Relaxed structures: C2/c BiVO4(010) on I41/a AgTcO4(001)

1 cell of BiVO4(010) on 1 of AgTcO4(001), with [101] along [100]; the film is strained by +2.3% and +2.1% in the plane and −1.7% along its normal. The learned potential PET-MAD placed the film on the substrate, for up to three pairs of terminations. DFT then relaxed up to 6 Å on each side of the interface, with the rest of the substrate held and the rest of the film rigid, and the same atoms of each slab alone.

The interface (8 Ag, 8 Bi, 64 O, 8 Tc and 8 V atoms), relaxed in r2SCAN+rVV10:
96
Lattice="5.2266 0 0 0 5.2266 0 0 0 60.48" pbc="T T F"
O 3.758 0.839 7.74
O 1.46 4.388 7.739
Tc 2.61 5.226 8.688
Ag 5.222 2.612 8.822
O 1.785 1.201 9.634
O 3.436 4.027 9.638
O 4.447 1.225 10.727
O 0.774 4.006 10.721
Ag 2.609 2.612 11.604
Tc 5.226 0.001 11.667
O 1.219 0.755 12.625
O 4.009 4.471 12.627
O 4 1.883 13.613
O 1.227 3.343 13.613
Ag 2.613 0 14.579
Tc 0 2.613 14.579
O 0.73 1.387 15.545
O 4.497 3.84 15.545
O 3.343 1.387 16.474
O 1.883 3.84 16.474
Ag 0 0 17.44
Tc 2.613 2.613 17.44
O 1.387 1.883 18.406
O 3.84 3.343 18.406
O 3.84 0.73 19.336
O 1.387 4.497 19.336
Tc 2.613 0 20.302
Ag 0 2.613 20.302
O 1.883 1.227 21.268
O 3.343 4 21.268
O 4.497 1.227 22.197
O 0.73 4 22.197
Tc 0 0 23.163
Ag 2.613 2.613 23.163
O 1.227 0.73 24.129
O 4 4.497 24.129
O 3.994 1.888 25.093
O 1.236 3.338 25.089
Ag 2.617 0.002 26.049
Tc 0.004 2.613 26.058
O 0.723 1.38 27.028
O 4.514 3.845 27.029
O 3.33 1.381 27.973
O 1.911 3.846 27.959
Tc 2.622 2.619 28.934
Ag 0.01 0 29.029
O 1.364 1.9 29.877
O 3.89 3.334 29.872
O 1.454 4.504 30.91
O 3.848 0.751 30.986
V 2.62 5.204 31.885
Bi 5.184 2.534 31.953
O 1.805 1.262 32.794
O 3.38 3.864 32.776
O 4.46 1.286 33.75
O 0.728 3.881 33.767
Bi 2.591 2.592 34.633
V 5.21 5.194 34.644
O 1.234 0.655 35.576
O 3.941 4.516 35.564
O 3.912 1.926 36.608
O 1.28 3.251 36.61
V 5.207 2.588 37.528
Bi 2.591 5.196 37.523
O 0.655 1.274 38.434
O 4.528 3.899 38.437
O 3.268 1.276 39.438
O 1.917 3.898 39.434
V 2.594 2.588 40.346
Bi 5.208 5.203 40.346
O 1.294 1.924 41.261
O 3.892 3.25 41.263
O 3.893 0.637 42.295
O 1.299 4.54 42.293
Bi 5.205 2.583 43.208
V 2.594 5.201 43.213
O 1.915 1.286 44.122
O 3.268 3.887 44.119
O 4.53 1.284 45.119
O 0.655 3.889 45.123
Bi 2.594 2.589 46.031
V 5.207 5.201 46.031
O 1.279 0.637 46.948
O 3.908 4.537 46.947
O 3.963 1.918 48.024
O 1.233 3.255 47.984
V 0.003 2.576 48.939
Bi 2.575 5.199 48.958
O 0.735 1.259 49.814
O 4.427 3.914 49.823
O 1.724 3.852 50.707
O 3.4 1.16 50.831
V 2.613 2.592 51.64
Bi 5.129 5.058 51.588
O 3.81 3.443 52.498
O 1.534 1.985 52.68

The strained slab of C2/c BiVO4(010) alone (8 Bi, 32 O and 8 V atoms), relaxed in r2SCAN+rVV10:
48
Lattice="5.2266 0 0 0 5.2266 0 0 0 35.84" pbc="T T F"
O 1.532 4.596 7.029
O 3.812 0.834 7.203
Bi 5.134 2.448 8.112
V 2.619 5.208 8.059
O 3.41 3.776 8.87
O 1.73 1.245 8.996
O 4.437 1.307 9.874
O 0.741 3.869 9.878
Bi 2.581 2.584 10.736
V 0.011 5.191 10.753
O 1.239 0.64 11.711
O 3.972 4.535 11.668
O 3.917 1.927 12.749
O 1.285 3.252 12.75
V 5.212 2.589 13.668
Bi 2.597 5.197 13.664
O 0.66 1.275 14.575
O 4.534 3.9 14.578
O 3.274 1.277 15.579
O 1.922 3.899 15.575
V 2.599 2.589 16.486
Bi 5.213 5.204 16.487
O 1.3 1.925 17.402
O 3.898 3.251 17.403
O 3.898 0.638 18.435
O 1.304 4.541 18.434
Bi 5.21 2.584 19.349
V 2.599 5.202 19.353
O 1.92 1.287 20.263
O 3.273 3.888 20.26
O 4.535 1.285 21.26
O 0.66 3.89 21.264
Bi 2.599 2.591 22.172
V 5.213 5.202 22.172
O 1.284 0.638 23.088
O 3.913 4.538 23.087
O 1.238 3.256 24.125
O 3.968 1.919 24.165
V 0.008 2.577 25.079
Bi 2.58 5.2 25.099
O 0.741 1.26 25.955
O 4.432 3.915 25.963
O 1.729 3.853 26.847
O 3.406 1.161 26.972
Bi 5.134 5.059 27.729
V 2.618 2.593 27.781
O 3.815 3.444 28.639
O 1.539 1.986 28.821

The interface (8 Ag, 8 Bi, 64 O, 8 Tc and 8 V atoms), relaxed in r2SCAN+rVV10:
96
Lattice="5.2266 0 0 0 5.2266 0 0 0 60.48" pbc="T T F"
O 3.758 0.839 7.734
O 1.46 4.388 7.733
Tc 2.61 5.226 8.682
Ag 5.222 2.612 8.816
O 1.785 1.201 9.628
O 3.436 4.027 9.632
O 4.447 1.225 10.721
O 0.774 4.006 10.715
Ag 2.609 2.612 11.598
Tc 5.226 0.001 11.661
O 1.219 0.755 12.619
O 4.009 4.471 12.621
O 4 1.883 13.607
O 1.227 3.343 13.607
Ag 2.613 0 14.573
Tc 0 2.613 14.573
O 0.73 1.387 15.539
O 4.497 3.84 15.539
O 3.343 1.387 16.468
O 1.883 3.84 16.468
Ag 0 0 17.434
Tc 2.613 2.613 17.434
O 1.387 1.883 18.4
O 3.84 3.343 18.4
O 3.84 0.73 19.33
O 1.387 4.497 19.33
Tc 2.613 0 20.296
Ag 0 2.613 20.296
O 1.883 1.227 21.262
O 3.343 4 21.262
O 4.497 1.227 22.191
O 0.73 4 22.191
Tc 0 0 23.157
Ag 2.613 2.613 23.157
O 1.227 0.73 24.123
O 4 4.497 24.123
O 3.998 1.887 25.088
O 1.241 3.338 25.082
Ag 2.623 5.223 26.044
Tc 0.011 2.608 26.052
O 0.732 1.374 27.019
O 4.524 3.839 27.026
O 3.34 1.372 27.967
O 1.924 3.836 27.956
Tc 2.635 2.61 28.931
Ag 0.024 5.214 29.021
O 1.38 1.886 29.873
O 3.909 3.319 29.867
O 1.481 4.489 30.888
O 3.877 0.739 30.986
Bi 5.188 2.494 31.943
V 2.637 5.181 31.875
O 1.817 1.227 32.785
O 3.387 3.836 32.764
O 4.476 1.257 33.749
O 0.731 3.867 33.77
Bi 2.603 2.57 34.639
V 5.221 5.169 34.65
O 1.248 0.637 35.582
O 3.943 4.483 35.564
O 3.906 1.886 36.589
O 1.301 3.238 36.593
V 5.216 2.564 37.501
Bi 2.601 5.177 37.501
O 0.653 1.264 38.416
O 4.553 3.862 38.418
O 3.264 1.268 39.448
O 1.94 3.862 39.45
V 2.602 2.563 40.367
Bi 5.221 5.174 40.363
O 1.291 1.885 41.277
O 3.917 3.238 41.274
O 3.915 0.625 42.278
O 1.293 4.5 42.274
Bi 5.214 2.564 43.186
V 2.602 5.177 43.186
O 1.94 1.249 44.103
O 3.266 3.877 44.101
O 4.553 1.249 45.135
O 0.65 3.882 45.133
Bi 2.608 2.561 46.048
V 5.216 5.176 46.053
O 1.303 0.625 46.959
O 3.904 4.498 46.962
O 3.968 1.883 48.013
O 1.243 3.234 47.976
V 0.011 2.552 48.929
Bi 2.587 5.179 48.95
O 0.743 1.246 49.81
O 4.449 3.892 49.811
O 1.739 3.832 50.721
O 3.415 1.148 50.817
V 2.628 2.565 51.644
Bi 5.144 5.034 51.587
O 3.832 3.414 52.495
O 1.559 1.939 52.684

The strained slab of C2/c BiVO4(010) alone (8 Bi, 32 O and 8 V atoms), relaxed in r2SCAN+rVV10:
48
Lattice="5.2266 0 0 0 5.2266 0 0 0 35.84" pbc="T T F"
O 1.557 4.567 7.022
O 3.839 0.808 7.202
Bi 5.154 2.411 8.109
V 2.641 5.177 8.055
O 3.43 3.746 8.865
O 1.753 1.21 8.992
O 4.463 1.274 9.877
O 0.755 3.848 9.883
Bi 2.604 2.554 10.743
V 0.031 5.162 10.761
O 1.263 0.617 11.718
O 3.988 4.499 11.673
O 3.92 1.882 12.732
O 1.316 3.234 12.736
V 0.004 2.56 13.643
Bi 2.615 5.173 13.644
O 0.667 1.26 14.559
O 4.568 3.858 14.56
O 3.278 1.264 15.591
O 1.954 3.858 15.592
V 2.617 2.559 16.51
Bi 0.009 5.17 16.506
O 1.306 1.881 17.42
O 3.931 3.234 17.417
O 3.929 0.621 18.421
O 1.307 4.496 18.417
Bi 0.002 2.56 19.329
V 2.617 5.173 19.329
O 1.954 1.245 20.245
O 3.281 3.873 20.244
O 4.567 1.245 21.277
O 0.665 3.878 21.276
Bi 2.622 2.557 22.191
V 0.004 5.173 22.195
O 1.318 0.621 23.102
O 3.919 4.494 23.105
O 1.258 3.23 24.119
O 3.983 1.879 24.156
V 0.025 2.548 25.072
Bi 2.601 5.175 25.093
O 0.758 1.242 25.953
O 4.464 3.888 25.954
O 1.753 3.828 26.863
O 3.43 1.144 26.96
Bi 5.159 5.03 27.73
V 2.642 2.561 27.787
O 3.846 3.41 28.637
O 1.573 1.935 28.827
